Relaxed surfaces of Fe13Ge2 (P-1)

Miller indices refer to the conventional cell with roughly a = 4.6 Å, b = 6.3 Å, c = 6.4 Å, alpha = 66.8°, beta = 81.5°, gamma = 82.4°. A slab's termination, or an adsorbate's site, needn't be the most stable one. Unless it was free, the lattice is the bulk crystal's, which may come from another functional.

A (010) slab (26 Fe and 4 Ge atoms, net moment 57.5 μB), relaxed in PBEsol:
30
Lattice="4.6646 0 0 -0.8931 6.2577 0 0 0 24.4655" pbc="T T F"
Ge -0.399 3.259 7.051
Fe 2.992 1.149 7.19
Fe 0.836 5.378 7.191
Fe 0.794 1.397 8.198
Fe 2.039 3.498 8.163
Fe 3.323 5.584 8.204
Fe 3.362 1.804 9.373
Fe -0.032 3.882 9.364
Fe 1.216 5.982 9.391
Fe 4.633 0.068 10.477
Fe 1.228 2.153 10.515
Fe 2.535 4.221 10.469
Fe 3.742 2.514 11.643
Fe 2.556 0.455 11.668
Ge 0.409 4.558 11.655
Ge 0.363 0.835 12.811
Fe 1.695 2.878 12.822
Fe 2.88 4.938 12.797
Fe 2.901 1.171 13.996
Fe -0.456 3.24 13.95
Fe 0.804 5.325 13.989
Fe 0.804 1.511 15.101
Fe 2.075 3.588 15.092
Fe 3.327 5.669 15.074
Fe 3.398 1.895 16.303
Fe -0.022 3.996 16.267
Fe 1.22 6.067 16.261
Fe 4.6 0.015 17.274
Fe 2.444 4.244 17.276
Ge 1.171 2.134 17.415

A (1-21) slab (78 Fe and 12 Ge atoms, net moment 171.9 μB), relaxed in PBEsol:
90
Lattice="7.3063 0 0 3.2224 11.4856 0 0 0 24.2068" pbc="T T F"
Ge 5.659 8.078 6.859
Ge 9.654 10.344 6.921
Fe 0.756 1.124 7.128
Fe 2.363 3.385 7.077
Fe 7.243 3.441 7.12
Fe 4.124 5.85 7.079
Fe 3.19 1.124 7.157
Fe 5.611 1.176 7.159
Fe 4.831 3.465 7.182
Fe 1.665 5.739 7.21
Fe 6.539 5.76 7.17
Fe 8.147 8.036 7.173
Fe 3.231 8.078 7.16
Fe 4.807 10.343 7.19
Fe 7.201 10.311 7.169
Fe 1.604 2.305 9.048
Ge 3.207 4.629 9.032
Fe 4.023 2.263 9.091
Fe 6.46 2.289 9.114
Fe 8.076 4.547 9.095
Fe 5.694 4.621 9.092
Fe 2.48 6.944 9.119
Fe 4.859 6.923 9.107
Fe 4.046 9.187 9.147
Fe 6.46 9.191 9.122
Fe 8.919 9.187 9.119
Fe 10.488 11.449 9.066
Fe 5.631 11.467 9.128
Fe 8.064 11.468 9.097
Ge 7.34 6.875 9.193
Ge 0.782 1.158 11.044
Fe 3.276 1.136 11.099
Fe 5.659 1.087 11.094
Fe 2.418 3.426 11.1
Ge 4.906 3.387 11.131
Fe 7.342 3.466 11.108
Fe 1.642 5.732 11.093
Fe 4.07 5.754 11.108
Fe 3.259 8.031 11.139
Fe 5.689 8.028 11.111
Fe 8.135 8.037 11.12
Fe 4.87 10.298 11.114
Fe 7.302 10.322 11.121
Fe 9.757 10.354 11.073
Fe 6.488 5.705 11.152
Fe 4.952 0.02 13.113
Fe 4.077 2.238 13.133
Fe 1.658 2.295 13.092
Fe 6.532 2.271 13.086
Fe 3.269 4.561 13.067
Fe 5.699 4.556 13.086
Fe 8.145 4.564 13.096
Fe 2.458 6.839 13.099
Fe 4.886 6.86 13.114
Fe 7.346 6.887 13.055
Fe 6.491 9.127 13.098
Fe 4.11 9.166 13.107
Ge 8.928 9.205 13.075
Fe 3.252 11.456 13.108
Ge 5.746 11.435 13.163
Ge 6.494 5.718 15.014
Fe 0.896 1.125 15.079
Fe 3.346 1.143 15.141
Fe 5.77 1.125 15.109
Fe 2.482 3.406 15.059
Fe 4.915 3.406 15.088
Fe 7.374 3.401 15.085
Fe 4.048 5.648 15.088
Fe 1.668 5.669 15.1
Fe 5.758 8.046 15.112
Fe 8.139 7.971 15.115
Fe 7.374 10.304 15.093
Fe 9.811 10.329 15.116
Ge 3.321 7.963 15.174
Fe 4.923 10.287 15.159
Fe 1.721 2.25 17.016
Fe 6.633 2.281 17.038
Fe 3.296 4.514 17.047
Fe 5.687 4.557 17.034
Fe 7.295 6.833 17.037
Fe 4.863 6.853 16.997
Fe 9.003 9.128 17.025
Fe 8.223 11.416 17.048
Fe 3.338 11.469 17.05
Fe 2.404 6.742 17.128
Fe 4.165 9.207 17.129
Fe 6.591 9.151 17.087
Fe 5.772 11.468 17.078
Ge 4.179 2.248 17.286
Ge 8.175 4.514 17.348

A (11-2) slab (78 Fe and 12 Ge atoms, net moment 173.6 μB), relaxed in PBEsol:
90
Lattice="7.2913 0 0 -3.3065 11.5204 0 0 0 24.2106" pbc="T T F"
Ge 1.313 0.398 6.845
Ge 1.052 6.536 6.913
Fe 4.05 1.121 7.146
Fe 4.797 3.433 7.109
Fe 0.323 4.202 7.102
Fe 3.745 7.285 7.116
Fe 2.671 11.121 7.142
Fe -0.553 1.961 7.193
Fe 2.152 2.68 7.174
Fe 2.939 4.941 7.15
Fe -1.635 5.737 7.156
Fe -0.86 8.05 7.186
Fe 1.847 8.865 7.16
Fe -2.74 9.573 7.174
Fe -0.063 10.357 7.183
Fe 2.705 0.751 9.105
Fe 5.389 1.498 9.086
Fe 0.844 2.273 9.115
Fe 3.518 3.041 9.111
Ge -1.086 3.867 9.063
Fe 1.602 4.574 9.121
Fe 4.274 5.371 9.097
Fe -0.255 6.152 9.121
Fe 2.384 6.881 9.067
Fe 5.102 7.623 9.061
Fe 0.542 8.403 9.123
Fe 3.219 9.192 9.113
Fe 1.311 10.729 9.099
Fe -3.295 11.511 9.118
Ge -1.393 9.922 9.198
Fe 1.416 0.304 11.112
Fe 4.089 1.099 11.106
Ge -0.516 1.817 11.139
Fe 2.173 2.638 11.106
Fe 4.86 3.416 11.109
Fe 0.294 4.191 11.126
Fe 2.968 4.928 11.095
Fe -1.593 5.709 11.083
Fe 1.088 6.475 11.116
Ge 3.752 7.29 11.065
Fe -0.836 8.013 11.113
Fe 1.839 8.811 11.116
Fe -0.022 10.322 11.121
Fe 2.673 11.057 11.07
Fe -2.738 9.574 11.169
Fe 3.557 2.979 13.042
Fe 2.709 0.728 13.098
Fe 5.437 1.496 13.14
Fe 0.841 2.231 13.09
Fe -1.021 3.742 13.095
Fe 1.654 4.54 13.098
Ge 4.358 5.263 13.145
Fe -0.27 6.078 13.094
Fe 2.412 6.844 13.127
Fe -2.149 7.625 13.115
Fe 0.525 8.362 13.085
Fe 3.25 9.137 13.102
Fe -1.355 9.915 13.105
Ge 1.335 10.736 13.072
Fe -3.27 11.453 13.105
Ge 2.212 2.631 15.012
Fe 1.421 0.281 15.105
Fe 4.114 1.041 15.092
Fe -0.492 1.823 15.111
Fe 4.891 3.361 15.097
Fe 0.276 4.15 15.088
Fe 3.008 4.93 15.149
Fe -1.565 5.672 15.144
Fe 1.074 6.401 15.09
Fe 3.836 7.182 15.114
Fe -0.783 7.979 15.089
Ge 1.905 8.686 15.148
Fe -2.699 9.512 15.1
Fe -0.025 10.28 15.096
Fe 2.721 11.055 15.125
Fe 0.882 2.196 17.027
Fe 3.559 2.98 17.037
Fe 1.679 4.503 17.025
Fe -1.333 9.873 17.037
Fe 1.372 10.592 17.018
Fe 5.439 1.432 17.069
Fe -1.028 3.687 17.05
Fe 4.365 5.268 17.094
Fe 2.454 6.816 17.054
Fe -2.12 7.612 17.061
Fe 0.496 8.35 17.109
Fe 3.314 9.12 17.101
Fe -3.231 11.432 17.065
Ge -0.234 6.017 17.298
Ge 2.812 0.634 17.366

A (-211) slab (78 Fe and 12 Ge atoms, net moment 172 μB), relaxed in PBEsol:
90
Lattice="6.9339 0 0 -0.1132 12.1895 0 0 0 24.1325" pbc="T T F"
Ge 2.216 0.894 6.992
Ge 4.607 11.295 6.971
Fe 4.614 1.609 7.145
Fe 2.365 3.302 7.102
Fe 4.649 4.057 7.143
Fe 2.253 5.7 7.143
Fe 4.514 6.522 7.081
Fe 2.208 8.139 7.116
Fe 4.502 8.894 7.147
Fe -0.078 9.744 7.134
Fe 6.928 0.005 7.168
Fe -0.008 2.466 7.178
Fe -0.023 4.882 7.213
Fe 6.846 7.318 7.159
Fe 2.23 10.585 7.153
Fe 3.476 0 9.098
Fe 5.757 0.8 9.092
Fe 1.122 1.58 9.115
Fe 3.441 2.424 9.079
Fe 5.739 3.215 9.102
Ge 1.184 3.998 9.135
Fe 3.432 4.867 9.075
Ge 5.675 5.74 9.122
Fe 1.118 6.513 9.091
Fe 3.404 7.316 9.09
Fe 5.73 8.151 9.055
Fe 1.086 8.941 9.088
Fe 3.388 9.759 9.06
Fe 5.699 10.556 9.106
Fe 1.042 11.401 9.052
Fe 2.343 0.827 11.036
Fe 4.564 4.068 11.043
Fe 4.627 1.614 11.087
Fe -0.013 2.42 11.059
Fe 2.316 3.214 11.124
Fe -0.041 4.859 11.116
Fe 2.25 5.674 11.073
Fe 4.532 6.463 11.112
Fe 6.865 7.297 11.069
Fe 2.217 8.095 11.073
Ge 4.588 8.885 11.076
Fe -0.086 9.74 11.067
Ge 2.173 10.602 11.074
Fe 4.546 11.388 11.068
Fe -0.103 12.18 11.091
Fe 5.767 5.689 13.02
Fe 3.406 7.293 13.017
Fe 1.049 8.939 13.008
Fe 5.672 10.538 13.046
Fe 3.355 12.161 13.042
Fe 5.754 0.764 13.065
Ge 1.192 1.55 13.059
Fe 3.451 2.412 13.065
Ge 5.711 3.267 13.057
Fe 1.148 4.057 13.06
Fe 3.434 4.855 13.063
Fe 1.116 6.478 13.06
Fe 5.735 8.084 13.09
Fe 3.378 9.732 13.073
Fe 1.022 11.326 13.097
Fe 4.6 1.596 15.027
Fe 2.279 3.211 15.045
Fe -0.039 4.836 15.043
Fe 2.247 5.64 15.041
Ge 4.624 6.413 15.011
Ge 2.181 8.155 14.998
Fe 4.56 8.937 15.03
Fe 2.243 10.572 15.018
Fe 4.542 11.352 15.04
Fe -0.111 12.152 15.035
Fe 2.323 0.752 15.08
Fe 6.911 2.394 15.072
Fe 4.57 4.001 15.078
Fe -0.067 7.285 15.057
Fe -0.076 9.728 15.054
Fe 3.388 7.271 16.919
Fe 1.135 1.567 16.98
Fe 3.443 2.409 16.998
Fe 5.797 3.258 16.985
Fe 1.157 4.013 17.016
Fe 3.453 4.835 16.974
Fe 1.112 6.452 16.99
Fe 5.65 8.095 16.99
Fe 1.001 8.851 17.031
Fe 3.373 9.686 16.954
Fe 5.685 10.543 16.988
Fe 3.371 12.147 16.964
Fe 5.785 5.631 17.052
Ge 1.149 11.258 17.141
Ge 5.692 0.857 17.161

A (212) slab (78 Fe and 12 Ge atoms, net moment 173.5 μB), relaxed in PBEsol:
90
Lattice="7.3063 0 0 1.712 11.4887 0 0 0 24.2323" pbc="T T F"
Ge 7.318 3.416 6.858
Ge 1.702 7.987 6.943
Fe 1.536 1.129 7.131
Fe 2.45 3.432 7.146
Fe 6.548 7.895 7.125
Fe 4.899 10.34 7.102
Fe 3.962 1.11 7.153
Fe 6.412 1.102 7.201
Fe 4.844 3.386 7.189
Fe 3.268 5.708 7.156
Fe 5.687 5.658 7.167
Fe 8.135 5.702 7.179
Fe 4.152 8.006 7.217
Fe 2.502 10.314 7.171
Fe 7.368 10.271 7.155
Fe 3.173 2.22 9.07
Fe 0.787 2.255 9.115
Fe 4.045 4.535 9.124
Fe 1.588 4.563 9.081
Fe 6.5 4.551 9.122
Fe 2.438 6.832 9.128
Fe 4.885 6.798 9.124
Fe 7.308 6.838 9.131
Fe 3.252 9.147 9.126
Ge 5.755 9.131 9.07
Fe 8.199 9.123 9.104
Fe 4.086 11.427 9.107
Fe 6.535 11.428 9.091
Fe 8.965 11.442 9.116
Ge 5.619 2.243 9.224
Fe 1.557 1.052 11.106
Fe 3.987 1.086 11.106
Ge 2.423 3.393 11.063
Fe 7.24 3.381 11.114
Fe 3.222 5.679 11.12
Fe 5.661 5.684 11.132
Fe 8.095 5.655 11.131
Fe 1.584 7.936 11.082
Fe 6.513 7.957 11.139
Fe 2.452 10.256 11.125
Fe 4.887 10.293 11.119
Fe 7.305 10.283 11.056
Fe 6.451 1.043 11.16
Fe 4.854 3.413 11.164
Ge 4.02 7.956 11.179
Fe 3.206 2.204 13.118
Fe 5.592 2.172 13.069
Fe 1.582 4.533 13.126
Fe 3.995 4.541 13.073
Fe 6.459 4.499 13.126
Fe 2.399 6.817 13.107
Fe 7.27 6.78 13.113
Fe 3.267 9.138 13.15
Fe 5.645 9.117 13.094
Ge 8.138 9.118 13.054
Fe 4.063 11.419 13.101
Fe 6.497 11.389 13.1
Fe 8.936 11.395 13.112
Ge 0.716 2.192 13.17
Fe 4.853 6.791 13.177
Ge 4.827 3.342 15.009
Fe 3.946 1.034 15.11
Fe 6.401 1.05 15.108
Fe 2.352 3.33 15.117
Fe 3.192 5.631 15.117
Fe 5.623 5.646 15.141
Fe 8.072 5.647 15.126
Fe 1.6 7.927 15.107
Fe 3.959 7.95 15.129
Fe 2.413 10.242 15.104
Fe 4.85 10.235 15.101
Fe 7.273 10.276 15.108
Fe 1.551 1.022 15.151
Fe 7.272 3.365 15.162
Ge 6.403 7.942 15.163
Fe 5.602 2.199 17.043
Fe 4.034 4.483 17.031
Fe 8.006 9.067 17.015
Fe 0.689 2.153 17.087
Fe 1.603 4.456 17.102
Fe 6.484 4.475 17.079
Fe 7.259 6.733 17.131
Fe 2.35 6.76 17.061
Fe 4.789 6.803 17.078
Fe 5.61 9.179 17.108
Fe 4.023 11.372 17.053
Fe 6.47 11.416 17.065
Fe 8.89 11.365 17.076
Ge 3.149 9.086 17.29
Ge 3.128 2.169 17.374

A (011) slab (26 Fe and 4 Ge atoms, net moment 58.8 μB), relaxed in PBEsol with the first 12 atoms held:
30
Lattice="4.6646 0 0 -0.0404 6.9338 0 0 0 24.1176" pbc="T T F"
Fe 0.865 2.222 10.124
Fe 3.439 3.401 10.47
Ge 1.265 4.596 10.792
Fe 3.79 5.727 11.182
Fe 1.705 6.858 11.523
Fe 4.325 1.055 11.864
Ge 2.186 2.187 12.254
Fe 0.012 3.381 12.576
Fe 2.586 4.56 12.922
Fe 0.451 5.678 13.249
Fe 2.98 6.847 13.604
Fe 0.859 1.03 13.935
Ge 1.343 5.721 7.126
Fe 3.8 6.809 7.459
Fe 1.742 1.116 7.78
Fe 4.253 2.207 8.084
Fe 2.127 3.428 8.407
Fe 4.612 4.513 8.686
Fe 2.603 5.728 9.132
Fe 0.429 6.863 9.448
Fe 3 1.1 9.802
Fe 3.454 2.228 14.31
Fe 1.308 3.37 14.601
Fe 3.842 4.535 14.944
Fe 1.749 5.665 15.36
Fe 4.283 6.805 15.64
Ge 2.158 1.025 16.139
Fe 0.005 2.275 16.3
Fe 2.524 3.436 16.605
Fe 0.355 4.549 16.933

A (100) slab (78 Fe and 12 Ge atoms, net moment 173.2 μB), relaxed in PBEsol:
90
Lattice="6.2737 0 0 -1.2948 11.6204 0 0 0 27.9393" pbc="T T F"
Fe 6.135 0.134 7.246
Ge 0.483 10.17 7.383
Ge 4.316 4.37 7.459
Fe -0.072 2.779 7.788
Fe 2.402 8.663 7.802
Fe 1.849 1.231 8.02
Fe 4.28 7.028 8.041
Fe -0.001 5.538 8.334
Fe 2.513 11.329 8.302
Fe 1.919 4.046 8.548
Fe 4.393 9.811 8.583
Fe 3.756 2.465 8.875
Fe -0.032 8.251 8.876
Fe 1.879 6.745 9.158
Fe 5.633 0.979 9.254
Fe 3.738 5.289 9.59
Fe -0.047 11.108 9.58
Fe 5.654 3.759 9.819
Fe 1.849 9.575 9.824
Fe 1.266 2.255 10.126
Fe 3.733 8.048 10.126
Fe 3.12 0.725 10.389
Fe -0.663 6.537 10.393
Fe 1.249 4.996 10.739
Fe 3.723 10.801 10.766
Fe 3.114 3.487 11.042
Fe -0.678 9.291 11.037
Ge 1.226 7.715 11.338
Ge 4.994 1.913 11.384
Fe 0.629 0.458 11.683
Fe 3.119 6.266 11.69
Ge 5.025 4.797 11.997
Ge 1.233 10.608 11.993
Fe 0.661 3.209 12.288
Fe 3.142 9.014 12.292
Fe 2.525 1.7 12.58
Fe 5.015 7.511 12.58
Fe 4.425 0.15 12.947
Fe 0.649 5.969 12.932
Fe 2.514 4.455 13.197
Fe 5.002 10.264 13.198
Fe 0.601 8.753 13.535
Fe 4.381 2.943 13.551
Fe 0.016 1.411 13.781
Fe 2.509 7.22 13.783
Fe 4.376 5.735 14.159
Fe 0.588 11.547 14.156
Fe 0.011 4.203 14.388
Fe 2.496 10.014 14.404
Fe 1.877 2.691 14.742
Fe 4.368 8.502 14.741
Fe 3.742 1.177 15.007
Fe -0.034 6.996 14.993
Fe 1.866 5.446 15.36
Fe 4.355 11.255 15.359
Fe -0.046 9.753 15.647
Fe 3.731 3.938 15.651
Ge 5.64 2.349 15.943
Ge 1.863 8.159 15.947
Fe 1.272 0.88 16.249
Fe 3.763 6.688 16.256
Ge 5.671 5.233 16.555
Ge 1.871 11.051 16.601
Fe 1.277 3.66 16.897
Fe 3.775 9.475 16.902
Fe 3.143 2.15 17.201
Fe -0.627 7.966 17.173
Fe 5.054 0.609 17.546
Fe 1.271 6.421 17.55
Fe 3.125 4.891 17.814
Fe -0.637 10.719 17.813
Fe 5.011 3.388 18.12
Fe 1.248 9.192 18.115
Fe 0.654 1.857 18.35
Fe 3.144 7.659 18.359
Fe 5.033 6.167 18.686
Fe 2.512 0.401 18.781
Fe 0.635 4.681 19.064
Fe 3.129 10.516 19.063
Fe 2.473 3.101 19.391
Fe 4.978 8.956 19.356
Fe 4.392 1.608 19.606
Fe 0.584 7.438 19.637
Fe 0.112 0.118 19.899
Fe 2.543 5.915 19.919
Fe 0.695 10.104 20.137
Fe 4.463 4.367 20.151
Ge 0.075 2.776 20.48
Ge 2.614 8.597 20.557
Fe 4.53 7.012 20.694

A (131) slab (78 Fe and 12 Ge atoms, net moment 173.2 μB), relaxed in PBEsol:
90
Lattice="7.3063 0 0 -1.5104 11.5579 0 0 0 24.1517" pbc="T T F"
Ge 4.138 2.449 6.985
Ge 0.796 11.456 6.96
Fe 4.805 0.027 7.136
Fe 6.551 2.272 7.071
Fe 2.522 6.998 7.1
Fe 4.956 6.95 7.132
Fe -0.744 9.22 7.146
Fe 4.125 9.262 7.147
Fe 5.681 11.529 7.141
Fe 1.641 2.294 7.151
Fe 0.842 4.602 7.151
Fe 5.722 4.609 7.18
Fe 3.246 4.702 7.167
Fe 0.081 6.91 7.171
Fe 1.724 9.226 7.156
Fe 0.81 1.105 9.074
Fe 3.23 1.154 9.078
Fe 5.661 1.169 9.077
Ge -0.03 3.4 9.112
Fe 2.47 3.454 9.101
Fe 4.839 3.469 9.124
Ge 1.705 5.845 9.114
Fe 4.126 5.779 9.056
Fe 6.512 5.783 9.109
Fe 0.864 8.135 9.104
Fe 3.315 8.089 9.106
Fe 5.748 8.099 9.071
Fe 0.081 10.417 9.086
Fe 2.514 10.418 9.088
Fe 4.938 10.398 9.103
Fe 1.72 9.237 11.05
Fe 4.844 0.006 11.053
Fe 7.264 0.04 11.08
Fe 1.617 2.311 11.064
Fe 4.047 2.299 11.086
Fe 6.482 2.306 11.086
Fe 0.832 4.619 11.117
Fe 3.261 4.629 11.08
Fe 5.718 4.579 11.09
Fe 0.07 6.917 11.096
Fe 2.447 6.944 11.131
Ge 4.881 6.885 11.073
Ge -0.713 9.296 11.096
Fe 4.098 9.26 11.098
Fe 0.904 11.55 11.082
Fe 0.822 1.14 13.021
Fe 2.437 3.466 13.034
Fe 3.2 1.168 13.055
Ge 5.694 1.2 13.078
Fe 0.008 3.456 13.072
Fe 4.858 3.506 13.062
Fe 1.652 5.774 13.087
Fe 4.093 5.779 13.065
Fe 6.529 5.786 13.066
Fe 3.311 8.044 13.072
Fe 0.855 8.093 13.07
Fe 5.732 8.079 13.098
Ge 2.472 10.347 13.056
Fe 0.039 10.406 13.102
Fe 4.967 10.383 13.054
Ge 1.565 2.24 15.037
Fe 4.063 2.302 15.043
Fe 5.737 4.615 15.027
Ge 3.299 4.685 15.04
Fe 4.127 9.244 15.049
Fe 0.895 11.507 15.047
Fe 5.75 11.553 15.046
Fe 6.45 2.306 15.096
Fe 0.799 4.631 15.051
Fe 0.039 6.931 15.073
Fe 4.915 6.916 15.074
Fe 2.459 6.98 15.077
Fe -0.755 9.225 15.063
Fe 1.678 9.226 15.065
Fe 3.317 11.544 15.081
Fe 5.619 1.135 17.02
Fe 3.189 1.175 16.981
Fe 0.023 3.382 16.985
Fe 2.428 3.483 17.001
Fe 4.853 3.476 16.972
Fe 1.628 5.791 17.001
Fe 3.384 8.113 17.011
Fe 5.771 8.058 17.016
Fe 0.035 10.417 16.996
Fe 2.503 10.423 17.005
Fe 4.94 10.381 17.004
Fe 0.747 1.087 17.052
Fe 4.025 5.813 17.081
Ge 6.437 5.636 17.167
Ge 0.963 8.186 17.191

A (023) slab (78 Fe and 12 Ge atoms, net moment 173.2 μB), relaxed in PBEsol:
90
Lattice="4.6646 0 0 0.7719 18.0568 0 0 0 24.1952" pbc="T T F"
Ge 0.45 2.379 6.857
Ge 1.245 7.175 6.953
Fe 4.59 13.155 7.095
Fe 2.555 14.425 7.093
Fe 5.069 15.607 7.142
Fe 2.617 1.133 7.166
Fe 2.974 3.565 7.171
Fe 0.864 4.758 7.174
Fe 3.4 5.946 7.176
Fe 3.763 8.407 7.167
Fe 1.644 9.605 7.159
Fe 4.187 10.779 7.167
Fe 2.078 11.988 7.178
Fe 2.977 16.787 7.15
Fe 0.845 18.004 7.173
Fe 3.849 1.764 9.109
Fe 1.723 2.975 9.099
Fe 4.264 4.14 9.111
Fe 2.127 5.361 9.118
Fe 4.643 6.526 9.076
Fe 2.553 7.78 9.074
Fe 0.408 8.95 9.104
Fe 2.939 10.172 9.115
Fe 0.809 11.35 9.103
Fe 3.395 12.587 9.097
Ge 1.223 13.81 9.062
Fe 3.759 15.003 9.102
Fe 1.677 16.194 9.103
Fe 4.254 17.386 9.107
Ge 1.338 0.539 9.195
Ge 1.253 7.162 11.043
Fe 2.649 1.158 11.106
Fe 0.484 2.325 11.096
Fe 3.014 3.543 11.105
Fe 0.878 4.704 11.101
Fe 3.445 5.93 11.086
Fe 3.773 8.356 11.096
Fe 1.691 9.538 11.106
Fe 4.268 10.719 11.107
Ge 2.134 11.915 11.148
Fe 4.635 13.159 11.117
Fe 2.544 14.389 11.111
Fe 5.072 15.556 11.102
Fe 2.944 16.777 11.113
Fe 0.785 17.939 11.118
Ge 1.317 0.535 13.047
Fe 3.848 1.731 13.089
Fe 1.761 2.912 13.089
Fe 4.343 4.094 13.099
Fe 4.671 6.52 13.11
Fe 2.573 7.746 13.094
Fe 0.437 8.907 13.09
Fe 2.967 10.125 13.1
Fe 0.803 11.292 13.09
Fe 3.438 12.568 13.077
Fe 1.279 13.729 13.082
Fe 3.815 14.951 13.093
Fe 1.679 16.118 13.084
Fe 4.252 17.347 13.078
Ge 2.198 5.288 13.152
Ge 2.113 11.911 15
Fe 2.642 1.1 15.092
Fe 0.513 2.278 15.08
Fe 3.043 3.5 15.091
Fe 0.898 4.67 15.121
Fe 3.473 5.924 15.119
Fe 1.325 7.089 15.077
Fe 3.852 8.31 15.085
Fe 1.729 9.475 15.096
Fe 4.267 10.686 15.086
Fe 4.633 13.121 15.088
Fe 2.547 14.313 15.093
Fe 5.129 15.504 15.093
Ge 3 16.697 15.133
Fe 0.828 17.92 15.098
Fe 1.373 0.462 17.018
Fe 3.929 1.672 17.029
Fe 1.808 2.845 17.036
Fe 4.353 4.043 17.028
Fe 4.716 6.504 17.02
Fe 2.588 7.692 17.021
Fe 0.478 8.885 17.024
Fe 0.834 11.317 17.029
Fe 3.378 12.503 17.023
Fe 1.246 13.72 17.045
Fe 3.818 14.9 17.053
Fe 1.669 16.081 17.102
Fe 4.298 17.352 17.1
Ge 2.206 5.276 17.242
Ge 3.002 10.071 17.338

A (012) slab (52 Fe and 8 Ge atoms, net moment 115.8 μB), relaxed in PBEsol:
60
Lattice="4.6646 0 0 0.8123 11.5872 0 0 0 26.325" pbc="T T F"
Fe 3.606 1.971 7.205
Fe 1.193 0.886 7.383
Fe 4.143 11.289 7.565
Fe 1.619 10.177 7.758
Ge 1.263 7.777 7.918
Fe 3.746 8.967 7.945
Fe 3.41 6.564 8.348
Fe 0.912 5.464 8.537
Ge 0.557 3.103 8.632
Fe 3.002 4.192 8.706
Fe 2.538 1.797 9.191
Fe 4.642 0.646 9.369
Fe 2.92 11.037 9.597
Fe 5.062 9.842 9.778
Fe 2.554 8.68 9.938
Fe 4.654 7.454 10.131
Fe 2.147 6.311 10.368
Fe 4.282 5.099 10.541
Fe 1.747 3.945 10.729
Fe 3.853 2.756 10.976
Ge 1.299 1.536 11.279
Fe 3.446 0.353 11.449
Fe 1.674 10.766 11.653
Fe 3.766 9.603 11.836
Ge 1.25 8.412 11.976
Fe 3.452 7.207 12.212
Fe 0.888 5.997 12.42
Fe 3.027 4.854 12.612
Fe 0.493 3.648 12.817
Fe 2.648 2.508 13.02
Fe 4.656 1.248 13.305
Fe 2.146 0.107 13.508
Fe 5.089 10.489 13.713
Fe 2.563 9.346 13.905
Fe 4.663 8.136 14.113
Ge 2.201 6.93 14.349
Fe 4.35 5.74 14.489
Fe 1.777 4.577 14.672
Fe 3.857 3.403 14.876
Ge 1.339 2.22 15.046
Fe 3.45 0.999 15.349
Fe 1.704 11.398 15.596
Fe 3.834 10.244 15.784
Fe 1.305 9.032 15.957
Fe 3.462 7.889 16.194
Fe 0.897 6.663 16.387
Fe 3.054 5.501 16.547
Fe 0.531 4.306 16.728
Fe 2.662 3.11 16.956
Fe 4.766 1.958 17.134
Fe 5.114 11.151 17.619
Ge 2.081 0.653 17.693
Fe 2.539 9.879 17.788
Fe 4.706 8.779 17.977
Fe 4.369 6.375 18.38
Ge 2.188 7.566 18.407
Fe 1.832 5.166 18.567
Fe 3.973 4.054 18.76
Fe 1.446 2.87 18.942
Fe 3.697 1.784 19.12

A (110) slab (39 Fe and 6 Ge atoms, net moment 88.7 μB), relaxed in PBEsol:
45
Lattice="6.3211 0 0 -1.8118 7.0626 0 0 0 25.1703" pbc="T T F"
Ge 1.948 6.852 7.129
Fe -0.517 5.657 7.421
Fe 3.253 4.522 7.641
Fe 0.621 3.175 7.905
Fe 4.393 1.979 8.092
Fe 1.844 0.765 8.332
Fe 3.918 6.633 8.553
Fe 1.328 5.328 8.831
Fe 5.089 4.141 9.05
Fe 2.539 2.905 9.249
Fe -0.003 1.658 9.565
Fe 3.77 0.4 9.793
Fe -0.57 6.261 10.094
Fe 3.22 5.029 10.346
Ge 0.716 3.81 10.621
Ge 4.368 2.543 10.829
Fe 1.894 1.339 11.084
Fe 5.675 0.104 11.322
Fe 1.339 5.965 11.592
Fe 5.083 4.714 11.852
Fe 2.552 3.463 12.131
Fe 0.007 2.208 12.363
Fe 3.789 0.997 12.585
Fe -0.562 6.85 12.807
Fe 3.215 5.594 13.04
Fe 0.683 4.343 13.318
Fe 4.427 3.092 13.578
Fe 1.903 1.89 13.849
Fe 5.684 0.656 14.086
Ge 1.398 6.514 14.341
Ge -1.271 5.247 14.549
Fe 2.546 4.028 14.824
Fe 0.015 2.796 15.076
Fe 3.808 1.594 15.377
Fe 1.259 0.337 15.606
Fe 3.227 6.152 15.921
Fe 0.677 4.916 16.12
Fe 4.438 3.73 16.339
Fe 1.849 2.424 16.618
Fe 5.734 1.23 16.838
Fe 3.185 0.016 17.078
Fe -1.176 5.882 17.265
Fe 2.513 4.536 17.529
Fe -0.038 3.401 17.75
Ge 3.818 2.205 18.041
